Relaxed point defects in MoSe2 (R3m)

Each is one defect in a periodic cell, named by the atoms that it adds and removes. Nearby atoms may have rearranged, and its site needn't be the most stable one. Unless it was free, the lattice is the bulk crystal's, which may come from another functional.

One Mo vacancy (Mo24Se50), relaxed in r2SCAN+rVV10:
74
Lattice="-8.2706 -4.775 6.5329 0 9.55 6.5329 -16.5411 9.55 6.5329" pbc="T T T"
Se -3.29 1.899 1.649
Se -6.615 0.02 4.881
Se -8.271 2.872 4.88
Se -4.964 2.866 4.878
Se -9.918 5.726 4.88
Se -6.623 5.726 4.88
Se -3.325 5.719 4.881
Mo -9.906 -1.887 6.536
Mo -6.635 -1.887 6.536
Mo -11.585 0.964 6.537
Mo -8.271 0.969 6.539
Mo -13.228 3.81 6.537
Mo -9.924 3.821 6.538
Mo -6.617 3.821 6.538
Mo -14.858 6.69 6.536
Mo -11.567 6.678 6.539
Mo -8.271 6.684 6.538
Mo -4.975 6.678 6.539
Mo -1.683 6.69 6.536
Mo -13.222 9.523 6.536
Mo -3.319 9.523 6.536
Mo -9.914 9.551 6.537
Mo -6.628 9.551 6.537
Se -13.235 -0.003 8.189
Se -9.927 0.019 8.196
Se -14.89 2.864 8.189
Se -11.576 2.867 8.2
Se -8.271 2.873 8.199
Se -13.217 5.718 8.196
Se -9.918 5.726 8.199
Se -6.623 5.726 8.199
Se -16.541 5.752 8.182
Se -18.207 8.588 8.174
Se -14.876 8.588 8.174
Se -11.561 8.588 8.196
Se -8.271 8.592 8.2
Se -4.98 8.588 8.196
Se -13.252 11.449 8.182
Se -16.541 11.473 8.174
Se -9.926 11.463 8.189
Se -6.615 11.463 8.189
Se -19.831 3.811 11.414
Se -16.541 3.818 11.411
Se -13.251 3.811 11.414
Se -9.932 3.816 11.437
Se -21.525 6.673 11.42
Se -18.199 6.685 11.408
Se -14.883 6.685 11.408
Se -11.557 6.673 11.42
Se -8.271 6.694 11.437
Se -19.851 9.547 11.408
Se -13.232 9.547 11.408
Se -16.541 9.55 11.407
Se -9.926 9.57 11.414
Se -18.193 12.418 11.408
Se -14.889 12.418 11.408
Se -11.577 12.416 11.411
Se -16.541 15.305 11.42
Se -13.216 15.269 11.414
Mo -19.858 7.635 13.064
Mo -16.541 7.64 13.063
Mo -13.224 7.635 13.064
Mo -21.497 10.514 13.069
Mo -18.195 10.505 13.063
Mo -14.887 10.505 13.063
Mo -19.854 13.36 13.069
Mo -16.541 13.38 13.064
Se -19.847 9.547 14.722
Se -23.155 9.569 14.729
Se -16.541 9.55 14.719
Se -21.507 12.417 14.733
Se -18.192 12.414 14.722
Se -19.865 15.268 14.729
Se -23.15 13.366 17.97
